Relaxed point defects in Ge3Sn7O20 (P2/c)

Each is one defect in a periodic cell, named by the atoms that it adds and removes. Nearby atoms may have rearranged, and its site needn't be the most stable one. Unless it was free, the lattice is the bulk crystal's, which may come from another functional.

Sn in place of one O atom (Ge24O159Sn57, charge +3, atomic moments summing to 0.8 μB), loosely relaxed in r2SCAN:
240
Lattice="0 11.2015 0 -0.0405 5.6007 -10.1642 -23.1651 0 -0.0922" pbc="T T T"
O -19.632 10.621 -9.961
O -19.889 13.427 -10.022
O -19.853 7.815 -9.924
O -15.297 7.858 -9.908
O -10.287 10.657 -9.857
O -15.279 13.462 -9.909
O -19.627 16.205 -9.889
O -10.275 16.256 -9.864
O -10.507 7.819 -9.792
O -5.95 7.827 -9.78
O -15.116 10.552 -9.763
O -1.05 10.599 -9.782
O -10.48 13.395 -9.804
O -5.956 13.428 -9.779
O -1.028 16.2 -9.784
O -15.096 16.123 -9.72
O -1.197 7.685 -9.62
O -5.791 10.496 -9.594
O -1.227 13.282 -9.626
O -5.795 16.097 -9.598
Sn -21.085 14.939 -9.182
Ge -16.301 9.318 -9.077
Sn -20.987 9.376 -9.078
Sn -18.536 12.206 -9.122
Sn -18.55 6.564 -9.015
Sn -13.955 6.618 -8.988
Sn -9.147 6.57 -8.956
Sn -9.124 12.15 -8.955
Ge -16.273 14.863 -9.044
Sn -11.512 14.961 -8.966
Ge -0.062 6.42 -8.892
Ge -6.927 9.224 -8.869
Sn -11.577 9.411 -8.945
Ge -0.099 12.008 -8.906
Sn -13.991 12.204 -8.938
Ge -6.936 14.83 -8.871
Sn -4.724 6.546 -8.781
Sn -2.31 9.34 -8.786
Sn -4.719 12.156 -8.781
Sn -2.304 14.948 -8.791
O -22.036 7.678 -8.274
O -17.427 10.568 -8.275
O -22.115 13.278 -8.308
O -17.401 4.942 -8.156
O -8.094 4.898 -8.151
O -22.183 5.03 -8.072
O -12.787 5.083 -8.124
O -17.269 7.928 -8.133
O -8.08 10.496 -8.148
O -22.212 10.64 -8.057
O -17.24 13.482 -8.101
O -7.926 7.839 -7.95
O -12.709 7.876 -8.045
O -12.893 10.691 -8.037
O -7.93 13.441 -7.951
O -12.737 13.502 -8.005
O -3.591 5.028 -7.898
O -3.394 7.811 -7.91
O -3.591 10.63 -7.899
O -3.394 13.423 -7.902
O -19.923 14.36 -7.615
O -19.655 11.758 -7.463
O -19.844 8.943 -7.431
O -15.239 9.117 -7.422
O -19.572 6.132 -7.251
O -1.03 6.145 -7.262
O -10.279 6.165 -7.301
O -10.475 9.006 -7.276
O -10.281 11.745 -7.321
O -15.351 14.791 -7.254
O -14.927 6.33 -7.21
O -5.939 8.954 -7.241
O -1.038 11.746 -7.244
O -15.077 11.992 -7.191
O -10.486 14.589 -7.247
O -5.942 14.557 -7.243
O -5.783 6.283 -7.053
O -1.191 9.059 -7.086
O -5.782 11.89 -7.056
O -1.184 14.676 -7.08
Sn -18.557 10.264 -6.577
Sn -21.084 12.918 -6.6
Sn -21.022 7.453 -6.526
Ge -16.187 7.894 -6.492
Ge -16.277 13.171 -6.485
Sn -13.709 4.598 -6.447
Sn -9.129 4.642 -6.409
Ge -0.06 4.75 -6.358
Sn -11.538 7.465 -6.404
Sn -9.123 10.236 -6.411
Ge -0.083 10.331 -6.352
Sn -11.525 13 -6.386
Sn -19.164 4.315 -6.322
Sn -16.594 5.44 -6.28
Sn -2.291 7.407 -6.254
Ge -6.918 7.558 -6.33
Sn -13.963 10.315 -6.349
Ge -6.918 13.164 -6.33
Sn -4.706 4.619 -6.241
Sn -4.709 10.228 -6.244
Sn -2.287 13.021 -6.246
O -21.985 3.497 -5.776
O -22.051 9.1 -5.718
O -17.473 11.985 -5.746
O -17.343 3.533 -5.617
O -8.08 6.297 -5.605
O -8.078 11.898 -5.614
O -22.229 6.15 -5.548
O -12.857 6.186 -5.486
O -12.694 8.998 -5.507
O -17.284 9.053 -5.52
O -22.227 11.714 -5.509
O -12.902 11.819 -5.465
O -12.665 3.316 -5.445
O -7.914 3.355 -5.414
O -3.373 3.352 -5.367
O -3.578 6.135 -5.356
O -3.385 8.946 -5.383
O -7.914 8.952 -5.413
O -3.583 11.748 -5.358
O -19.815 13.536 -5.008
O -19.838 7.876 -4.909
O -19.652 10.679 -4.898
O -15.183 4.943 -4.795
O -10.283 5.059 -4.771
O -15.235 7.942 -4.797
O -10.28 10.673 -4.783
O -15.341 13.488 -4.828
O -1 4.993 -4.701
O -19.863 5.06 -4.674
O -10.473 7.844 -4.715
O -5.934 7.825 -4.699
O -15.128 10.581 -4.653
O -1.048 10.607 -4.713
O -10.456 13.431 -4.708
O -5.934 13.43 -4.698
O -5.771 4.893 -4.517
O -1.195 7.685 -4.54
O -5.771 10.495 -4.518
O -1.163 13.296 -4.536
Sn -18.539 6.607 -3.995
Sn -20.973 9.38 -3.996
Sn -18.551 12.184 -4.003
Sn -21.123 3.674 -3.907
Sn -9.131 6.574 -3.877
Ge -16.253 9.313 -3.86
Sn -9.116 12.168 -3.875
Ge -16.249 3.582 -3.8
Ge -6.915 3.629 -3.788
Sn -11.517 3.791 -3.815
Ge -0.061 6.425 -3.807
Sn -13.971 6.644 -3.837
Ge -6.91 9.226 -3.791
Sn -11.546 9.418 -3.847
Ge -0.087 11.989 -3.797
Sn -14.016 12.209 -3.802
Sn -2.283 3.753 -3.701
Sn -4.705 6.546 -3.704
Sn -2.302 9.342 -3.716
Sn -4.701 12.155 -3.702
O -22.035 2.014 -3.155
O -17.413 4.858 -3.193
O -22.021 7.671 -3.215
O -17.442 10.541 -3.166
O -8.074 4.9 -3.075
O -8.066 10.501 -3.079
O -17.269 2.209 -2.984
O -12.683 2.251 -2.954
O -12.958 5.021 -3.027
O -17.244 7.878 -2.995
O -12.672 7.865 -2.96
O -22.224 10.616 -2.996
O -12.908 10.647 -2.967
O -7.906 2.243 -2.867
O -22.222 5.039 -2.949
O -7.909 7.841 -2.869
O -3.367 2.217 -2.828
O -3.574 5.029 -2.815
O -3.391 7.82 -2.83
O -3.577 10.632 -2.82
O -19.837 8.957 -2.352
O -19.844 3.306 -2.343
O -15.233 3.341 -2.28
O -19.582 6.176 -2.32
O -15.264 8.987 -2.263
O -19.638 11.756 -2.333
O -10.45 3.384 -2.158
O -5.921 3.359 -2.159
O -10.282 6.131 -2.243
O -1.029 6.156 -2.166
O -10.452 8.988 -2.18
O -5.924 8.96 -2.161
O -10.265 11.745 -2.239
O -1.029 11.748 -2.159
O -15.096 6.303 -2.15
O -15.107 11.89 -2.088
O -1.165 3.468 -1.995
O -5.766 6.287 -1.976
O -1.194 9.074 -2.01
O -5.762 11.891 -1.974
Sn -18.534 4.61 -1.477
Sn -20.98 7.386 -1.493
Sn -20.955 1.798 -1.401
Ge -16.249 7.558 -1.384
Sn -18.529 10.227 -1.445
Sn -11.524 1.816 -1.316
Ge -16.266 1.915 -1.331
Sn -13.978 4.643 -1.306
Sn -9.097 4.64 -1.33
Ge -0.052 4.746 -1.251
Sn -11.523 7.418 -1.323
Sn -13.969 10.213 -1.291
Sn -9.098 10.241 -1.341
Ge -0.068 10.34 -1.282
Sn -2.275 1.822 -1.161
Ge -6.897 1.963 -1.247
Sn -4.691 4.628 -1.157
Sn -2.283 7.422 -1.175
Ge -6.895 7.565 -1.25
Sn -4.689 10.229 -1.16
O -17.399 6.3 -0.659
O -22.062 9.053 -0.713
O -17.432 0.682 -0.59
O -22.015 3.477 -0.635
O -12.862 0.56 -0.462
O -8.058 0.701 -0.528
O -17.235 3.379 -0.507
O -22.196 6.126 -0.452
O -8.057 6.297 -0.534
O -22.174 0.502 -0.442
O -12.682 3.372 -0.43
O -12.87 6.174 -0.44
O -17.25 8.98 -0.448
O -12.659 8.955 -0.425
O -3.562 0.542 -0.273
O -7.892 3.354 -0.327
O -3.36 3.354 -0.288
O -3.568 6.145 -0.276
O -7.895 8.953 -0.332
O -3.367 8.955 -0.287

Sn in place of one O atom (Ge24O159Sn57, charge +1, atomic moments summing to 0.8 μB), loosely relaxed in r2SCAN:
240
Lattice="0 11.2015 0 -0.0405 5.6007 -10.1642 -23.1651 0 -0.0922" pbc="T T T"
O -19.648 10.64 -9.973
O -19.901 13.448 -10.005
O -19.878 7.836 -9.946
O -15.31 7.842 -9.892
O -15.297 13.433 -9.903
O -19.656 16.229 -9.923
O -10.256 16.24 -9.861
O -10.5 7.821 -9.795
O -5.945 7.831 -9.783
O -15.122 10.539 -9.759
O -10.282 10.641 -9.85
O -1.061 10.623 -9.795
O -10.471 13.385 -9.82
O -5.95 13.431 -9.784
O -1.045 16.225 -9.795
O -15.057 16.083 -9.734
O -1.212 7.699 -9.622
O -5.788 10.501 -9.598
O -1.233 13.295 -9.624
O -5.788 16.1 -9.602
Sn -21.067 14.967 -9.159
Sn -18.554 6.585 -9.052
Ge -16.331 9.321 -9.083
Sn -20.993 9.39 -9.096
Sn -18.541 12.22 -9.125
Sn -13.983 6.568 -8.976
Sn -9.15 6.565 -8.961
Sn -9.131 12.143 -8.956
Ge -16.272 14.855 -9.023
Sn -11.511 14.942 -8.969
Ge -0.061 6.439 -8.895
Ge -6.926 9.226 -8.872
Sn -11.602 9.4 -8.946
Ge -0.086 12.026 -8.906
Sn -14.019 12.187 -8.925
Ge -6.933 14.832 -8.875
Sn -4.711 6.556 -8.786
Sn -2.297 9.355 -8.794
Sn -4.708 12.164 -8.786
Sn -2.291 14.961 -8.797
O -17.348 4.996 -8.29
O -22.068 7.709 -8.277
O -17.444 10.598 -8.282
O -22.123 13.305 -8.297
O -8.081 4.898 -8.15
O -17.36 8.018 -8.175
O -22.217 5.046 -8.079
O -12.729 5.063 -8.109
O -12.729 7.853 -8.056
O -8.076 10.492 -8.145
O -22.234 10.648 -8.077
O -17.288 13.486 -8.081
O -7.918 7.835 -7.956
O -12.897 10.676 -8.03
O -7.918 13.433 -7.961
O -12.724 13.471 -8.016
O -3.595 5.032 -7.907
O -3.395 7.827 -7.911
O -3.594 10.634 -7.909
O -3.395 13.436 -7.905
O -19.693 11.803 -7.475
O -19.968 14.456 -7.538
O -19.892 9 -7.426
O -15.269 9.1 -7.411
O -19.621 6.186 -7.335
O -10.26 6.166 -7.297
O -1.052 6.155 -7.272
O -10.487 8.986 -7.282
O -10.273 11.737 -7.317
O -1.054 11.756 -7.256
O -15.33 14.639 -7.306
O -10.457 14.56 -7.26
O -14.893 6.1 -7.244
O -5.934 8.956 -7.243
O -15.092 11.941 -7.182
O -5.938 14.558 -7.245
O -5.777 6.288 -7.06
O -1.208 9.082 -7.084
O -5.778 11.892 -7.062
O -1.206 14.696 -7.079
Sn -18.603 10.319 -6.583
Sn -21.08 12.984 -6.575
Sn -13.778 4.547 -6.483
Sn -21.017 7.459 -6.544
Sn -9.135 4.636 -6.415
Ge -0.063 4.766 -6.357
Sn -11.572 7.431 -6.411
Ge -16.342 8.013 -6.434
Sn -9.14 10.219 -6.416
Ge -0.075 10.35 -6.359
Sn -11.535 12.993 -6.386
Ge -16.281 13.149 -6.449
Sn -18.959 4.374 -6.336
Sn -16.668 5.608 -6.277
Sn -2.281 7.423 -6.256
Ge -6.919 7.558 -6.333
Sn -13.988 10.3 -6.343
Sn -2.278 13.032 -6.252
Ge -6.921 13.161 -6.333
Sn -4.699 4.624 -6.247
Sn -4.7 10.231 -6.248
O -22.068 3.489 -5.742
O -22.081 9.107 -5.72
O -17.465 11.901 -5.743
O -22.258 6.177 -5.558
O -8.067 6.29 -5.604
O -8.074 11.892 -5.617
O -17.293 3.224 -5.455
O -12.649 3.322 -5.468
O -12.866 6.151 -5.489
O -12.693 8.984 -5.521
O -17.332 9.175 -5.463
O -22.248 11.743 -5.525
O -12.865 11.78 -5.462
O -7.906 3.358 -5.419
O -3.38 3.357 -5.366
O -3.584 6.15 -5.368
O -7.907 8.952 -5.418
O -3.387 8.954 -5.378
O -3.586 11.759 -5.369
O -19.85 13.512 -4.972
O -19.88 7.894 -4.912
O -19.69 10.705 -4.892
O -15.237 4.954 -4.821
O -10.271 5.051 -4.769
O -15.233 8.011 -4.754
O -10.266 10.653 -4.773
O -15.226 13.452 -4.813
O -1.03 5.024 -4.71
O -19.89 5.076 -4.731
O -10.466 7.833 -4.738
O -5.928 7.829 -4.702
O -1.057 10.629 -4.72
O -10.446 13.432 -4.714
O -5.931 13.432 -4.702
O -15.105 10.587 -4.624
O -5.765 4.896 -4.519
O -1.208 7.699 -4.534
O -5.765 10.499 -4.522
O -1.189 13.302 -4.531
Sn -18.545 6.62 -3.996
Sn -20.982 9.394 -4.006
Sn -18.544 12.198 -4.011
Ge -16.278 3.538 -3.865
Sn -21.097 3.7 -3.936
Sn -14.016 6.635 -3.868
Sn -9.135 6.572 -3.882
Sn -11.557 9.393 -3.859
Sn -9.121 12.165 -3.879
Ge -6.914 3.632 -3.792
Sn -11.536 3.797 -3.823
Ge -0.054 6.438 -3.813
Ge -6.907 9.229 -3.795
Ge -16.239 9.338 -3.812
Ge -0.077 12.011 -3.804
Sn -13.993 12.194 -3.796
Sn -2.272 3.764 -3.708
Sn -4.692 6.556 -3.708
Sn -2.284 9.356 -3.718
Sn -4.689 12.163 -3.707
O -22.056 2.048 -3.161
O -17.428 4.835 -3.2
O -22.045 7.694 -3.203
O -8.065 4.903 -3.073
O -8.055 10.502 -3.078
O -17.433 10.567 -3.143
O -17.252 2.178 -2.967
O -12.656 2.243 -2.96
O -22.238 5.044 -2.966
O -12.964 5.025 -3.03
O -12.673 7.836 -2.982
O -17.255 7.917 -2.954
O -22.236 10.63 -3
O -12.869 10.644 -2.956
O -7.898 2.24 -2.874
O -7.902 7.838 -2.876
O -3.374 2.232 -2.828
O -3.575 5.035 -2.822
O -3.389 7.835 -2.829
O -3.577 10.637 -2.827
O -19.855 8.976 -2.352
O -19.856 3.328 -2.348
O -15.239 3.341 -2.299
O -19.61 6.183 -2.325
O -19.648 11.762 -2.343
O -10.44 3.382 -2.17
O -5.918 3.363 -2.161
O -10.276 6.131 -2.243
O -1.038 6.166 -2.173
O -15.25 9 -2.233
O -10.445 8.97 -2.193
O -5.918 8.962 -2.164
O -10.249 11.753 -2.23
O -1.039 11.759 -2.168
O -15.102 6.31 -2.149
O -15.072 11.892 -2.072
O -1.181 3.486 -1.994
O -5.761 6.293 -1.981
O -1.2 9.093 -2.003
O -5.756 11.897 -1.98
Sn -18.531 4.623 -1.488
Sn -20.978 7.414 -1.487
Sn -20.955 1.813 -1.427
Ge -16.257 7.568 -1.374
Sn -18.525 10.234 -1.446
Sn -11.531 1.822 -1.313
Ge -16.253 1.924 -1.346
Ge -6.898 1.964 -1.251
Sn -14.01 4.646 -1.32
Sn -9.105 4.639 -1.332
Ge -0.047 4.76 -1.261
Sn -11.547 7.406 -1.331
Ge -6.898 7.565 -1.253
Sn -13.953 10.22 -1.289
Sn -9.107 10.234 -1.349
Ge -0.059 10.359 -1.281
Sn -2.266 1.834 -1.169
Sn -4.683 4.633 -1.162
Sn -2.27 7.432 -1.178
Sn -4.681 10.233 -1.165
O -17.412 6.299 -0.667
O -22.07 9.076 -0.692
O -17.437 0.7 -0.619
O -22.035 3.491 -0.645
O -22.194 0.535 -0.452
O -8.048 0.698 -0.53
O -17.229 3.395 -0.526
O -22.207 6.15 -0.458
O -8.05 6.293 -0.534
O -12.839 0.558 -0.445
O -12.679 3.385 -0.448
O -12.878 6.161 -0.432
O -12.645 8.945 -0.435
O -17.256 8.973 -0.443
O -3.563 0.555 -0.284
O -7.886 3.357 -0.332
O -3.365 3.36 -0.288
O -3.57 6.158 -0.285
O -7.886 8.956 -0.339
O -3.368 8.961 -0.287

Sn in place of one O atom (Ge24O159Sn57, charge +5, atomic moments summing to 0.7 μB), loosely relaxed in r2SCAN:
240
Lattice="0 11.2015 0 -0.0405 5.6007 -10.1642 -23.1651 0 -0.0922" pbc="T T T"
O -19.904 13.438 -10.036
O -15.273 13.464 -9.959
O -19.852 7.82 -9.932
O -15.319 7.88 -9.923
O -19.631 10.608 -9.938
O -10.28 10.663 -9.859
O -19.643 16.215 -9.899
O -10.288 16.269 -9.872
O -10.527 7.806 -9.767
O -5.952 7.828 -9.771
O -15.116 10.591 -9.801
O -1.053 10.595 -9.768
O -10.528 13.384 -9.771
O -5.965 13.431 -9.771
O -1.02 16.201 -9.768
O -15.12 16.135 -9.738
O -1.197 7.697 -9.619
O -5.794 10.504 -9.589
O -1.229 13.291 -9.624
O -5.799 16.103 -9.594
Sn -21.1 14.953 -9.182
Sn -21.011 9.379 -9.078
Ge -16.289 9.365 -9.109
Sn -18.558 12.215 -9.139
Ge -16.291 14.837 -9.136
Sn -18.565 6.564 -9.02
Sn -9.135 6.576 -8.954
Sn -13.98 6.654 -9.009
Sn -11.569 9.417 -8.955
Sn -13.967 12.235 -8.958
Sn -9.115 12.16 -8.961
Sn -11.527 14.988 -8.983
Ge -0.071 6.434 -8.892
Ge -6.923 9.229 -8.862
Ge -0.125 12.011 -8.893
Ge -6.937 14.835 -8.867
Sn -4.723 6.548 -8.776
Sn -2.319 9.345 -8.775
Sn -4.716 12.164 -8.776
Sn -2.303 14.955 -8.78
O -17.417 4.904 -8.251
O -22.026 7.68 -8.275
O -17.431 10.569 -8.286
O -22.128 13.294 -8.308
O -8.104 4.901 -8.153
O -22.153 5.059 -8.058
O -12.857 5.123 -8.143
O -17.248 7.907 -8.069
O -8.083 10.503 -8.149
O -12.851 10.746 -8.054
O -17.201 13.464 -8.125
O -12.753 7.897 -8.036
O -22.203 10.656 -8.036
O -3.586 5.035 -7.887
O -3.394 7.815 -7.905
O -7.933 7.851 -7.939
O -3.59 10.64 -7.891
O -3.388 13.431 -7.893
O -7.95 13.46 -7.939
O -12.804 13.593 -7.93
O -19.886 14.318 -7.673
O -15.203 9.218 -7.482
O -19.658 11.752 -7.472
O -19.835 8.911 -7.45
O -10.292 6.164 -7.312
O -1.016 6.158 -7.254
O -10.506 9.022 -7.265
O -10.268 11.753 -7.326
O -15.334 14.832 -7.271
O -19.485 6.111 -7.184
O -15.116 6.507 -7.204
O -5.941 8.96 -7.234
O -1.036 11.75 -7.231
O -15.047 12.012 -7.205
O -10.558 14.646 -7.219
O -5.945 14.562 -7.242
O -1.182 9.056 -7.083
O -5.784 11.898 -7.054
O -1.159 14.681 -7.071
O -5.784 6.286 -7.048
Ge -16.103 8 -6.558
Sn -18.583 10.251 -6.596
Sn -21.099 12.895 -6.617
Sn -13.599 4.436 -6.464
Sn -16.493 5.212 -6.462
Sn -21.011 7.441 -6.531
Ge -16.287 13.111 -6.495
Sn -9.125 4.649 -6.407
Ge -0.054 4.77 -6.36
Sn -11.547 7.458 -6.416
Sn -9.115 10.23 -6.413
Sn -13.906 10.347 -6.369
Sn -11.48 12.991 -6.366
Sn -19.274 4.246 -6.273
Ge -6.917 7.563 -6.325
Ge -0.088 10.327 -6.344
Ge -6.92 13.169 -6.326
Sn -4.706 4.622 -6.237
Sn -2.297 7.411 -6.249
Sn -4.71 10.236 -6.238
Sn -2.289 13.024 -6.237
O -21.873 3.572 -5.805
O -17.49 11.962 -5.758
O -22.024 9.097 -5.723
O -17.407 3.546 -5.633
O -12.919 6.147 -5.574
O -8.086 6.3 -5.606
O -17.276 9.026 -5.571
O -8.076 11.895 -5.614
O -22.204 6.158 -5.532
O -12.732 8.969 -5.5
O -22.22 11.715 -5.497
O -12.871 11.817 -5.45
O -7.916 3.36 -5.412
O -3.367 3.359 -5.366
O -7.92 8.948 -5.404
O -3.384 8.953 -5.382
O -12.662 3.221 -5.333
O -3.57 6.132 -5.347
O -3.578 11.75 -5.348
O -19.806 13.573 -5.028
O -19.782 7.888 -4.928
O -15.304 7.874 -4.869
O -19.657 10.681 -4.91
O -15.208 4.929 -4.832
O -10.3 5.069 -4.777
O -10.285 10.673 -4.79
O -15.382 13.485 -4.85
O -0.973 4.991 -4.697
O -10.498 7.829 -4.718
O -5.934 7.827 -4.695
O -15.123 10.567 -4.691
O -1.037 10.608 -4.707
O -10.42 13.436 -4.69
O -5.934 13.435 -4.695
O -19.782 5.124 -4.625
O -5.77 4.898 -4.512
O -1.192 7.695 -4.54
O -5.771 10.5 -4.512
O -1.141 13.317 -4.544
Sn -20.99 9.402 -3.992
Sn -18.565 12.19 -4.011
Sn -21.131 3.702 -3.883
Sn -13.962 6.619 -3.886
Sn -9.129 6.58 -3.876
Ge -16.255 9.324 -3.898
Sn -11.548 9.415 -3.855
Sn -9.093 12.155 -3.866
Ge -16.281 3.627 -3.826
Ge -6.912 3.631 -3.785
Sn -11.469 3.784 -3.769
Ge -0.071 6.44 -3.806
Sn -18.676 6.678 -3.814
Ge -6.905 9.225 -3.789
Ge -0.092 12.002 -3.793
Sn -14.007 12.23 -3.806
Sn -2.285 3.766 -3.702
Sn -4.702 6.549 -3.701
Sn -2.309 9.352 -3.713
Sn -4.7 12.161 -3.697
O -22.023 2.026 -3.169
O -17.462 4.949 -3.24
O -22.004 7.679 -3.232
O -17.455 10.532 -3.193
O -8.082 4.901 -3.081
O -12.955 5.009 -3.056
O -17.239 7.845 -3.06
O -8.063 10.496 -3.075
O -17.307 2.259 -3.003
O -12.691 7.854 -2.977
O -22.223 10.634 -2.983
O -12.925 10.641 -2.981
O -12.681 2.248 -2.918
O -7.903 2.246 -2.86
O -22.217 5.062 -2.939
O -7.915 7.848 -2.863
O -3.361 2.224 -2.833
O -3.566 5.041 -2.805
O -3.392 7.83 -2.828
O -3.575 10.641 -2.812
O -19.839 3.299 -2.353
O -19.816 8.915 -2.383
O -19.653 11.751 -2.35
O -15.271 3.371 -2.302
O -15.282 8.975 -2.31
O -5.922 3.368 -2.153
O -19.684 6.139 -2.22
O -10.291 6.121 -2.25
O -1.018 6.175 -2.157
O -15.099 6.289 -2.199
O -10.468 8.99 -2.175
O -5.927 8.968 -2.152
O -10.268 11.732 -2.243
O -1.03 11.769 -2.156
O -10.435 3.372 -2.112
O -15.131 11.899 -2.114
O -1.163 3.477 -1.998
O -5.767 6.293 -1.973
O -1.194 9.083 -2.009
O -5.759 11.898 -1.967
Sn -18.553 4.59 -1.459
Sn -21.059 7.411 -1.459
Sn -18.554 10.234 -1.456
Sn -20.972 1.793 -1.404
Ge -16.279 1.929 -1.357
Ge -16.239 7.529 -1.428
Sn -11.516 1.795 -1.299
Sn -13.965 4.641 -1.33
Sn -9.077 4.646 -1.323
Sn -11.521 7.422 -1.334
Sn -13.983 10.208 -1.312
Sn -9.093 10.239 -1.339
Ge -0.09 10.359 -1.28
Sn -2.285 1.834 -1.158
Ge -6.893 1.968 -1.241
Sn -4.691 4.637 -1.151
Ge -0.07 4.75 -1.241
Sn -2.292 7.431 -1.171
Ge -6.892 7.573 -1.248
Sn -4.687 10.236 -1.154
O -17.415 6.296 -0.692
O -22.07 9.077 -0.715
O -17.445 0.695 -0.609
O -22.012 3.483 -0.646
O -12.884 0.554 -0.467
O -8.064 0.704 -0.53
O -17.249 3.379 -0.503
O -12.869 6.18 -0.459
O -8.06 6.307 -0.539
O -17.268 8.954 -0.51
O -22.18 0.51 -0.436
O -12.696 3.367 -0.421
O -22.21 6.119 -0.424
O -12.69 8.946 -0.419
O -3.558 0.546 -0.265
O -7.894 3.351 -0.315
O -3.363 3.361 -0.283
O -3.568 6.152 -0.269
O -7.909 8.949 -0.322
O -3.368 8.963 -0.278
